Computed properties of CsTlTaSI5 (Imm2)

CsTlTaSI5 was built from Cs2TaSI5 (I4mm; itself a constructed crystal) by replacing 50% of the Cs by Tl in an ordered pattern.

The geometry is from HSE06 (our DFT code, 420 eV cutoff) under symmetry constraints. Values from r2SCAN (our DFT code) and r2SCAN+rVV10+SOC (our DFT code) follow a separate relaxation.

Computing times, on virtual CPUs of a shared AMD EPYC server
Method | k-points | One run
HSE06 (our DFT code) | 5×5×5 | 1.8 min on 8 CPUs
r2SCAN (our DFT code) | 5×5×5 | 2.4 min on 1 CPU
r2SCAN+rVV10+SOC (our DFT code) | 5×5×5 | 2 min on 6 CPUs
rMS-RPBEl (VASP) | 5×5×5 | not given
RS-DDH (VASP) | 3×3×3 | not given
One run is the wall time to compute the 9-atom cell from scratch, at fixed geometry with those k-points, plus any analysis of its bands, orbitals and charges, which differs between methods. One run of RS-DDH (VASP) leaves out the run for its permittivity.

A machine-learned potential finds that this structure, once disturbed, distorts and gains at least 9 meV per atom. The formation energy's elemental references include the I2 molecule and the S8 molecule.

The crystal is orthorhombic (Imm2). Its primitive cell in POSCAR format:
CsTlTaSI5
1.0
-3.9805 4.094 6.0009
3.9805 -4.094 6.0009
3.9805 4.094 -6.0009
S I Tl Cs Ta
1 5 1 1 1
Direct
0.0503 0.0503 0
0.482 0.482 0
0.4962 0.5021 0.4871
0.4962 0.0091 0.9941
0.015 0.0091 0.5129
0.015 0.5021 0.0059
0.4349 0.9349 0.5
0.0024 0.5024 0.5
0.2306 0.2306 0

Method | Band gap (eV) | Formation energy (eV/atom) | Volume per atom (Å³) | Harmonic-mean hole mass (m_e)
HSE06 | 1.88 | −0.978 | 43.46 | n/a
r2SCAN | 1.16 | −1.071 | 41.33 | n/a
r2SCAN+rVV10+SOC | 0.84 | −1.127 | 38.47 | 0.78

In HSE06 the gap is direct. rMS-RPBEl in the program VASP disagrees on the volume per atom, giving 54.33 Å³. The machine-learned potential MACE-MPA-0 disagrees on the volume per atom, giving 48.38 Å³. Local-orbital optB88-vdW in the program CP2K has no result, as it relaxes the crystal to another structure.

At 0 K, HSE06 finds it unstable, with imaginary vibration at the zone centre (down to 28i cm⁻¹).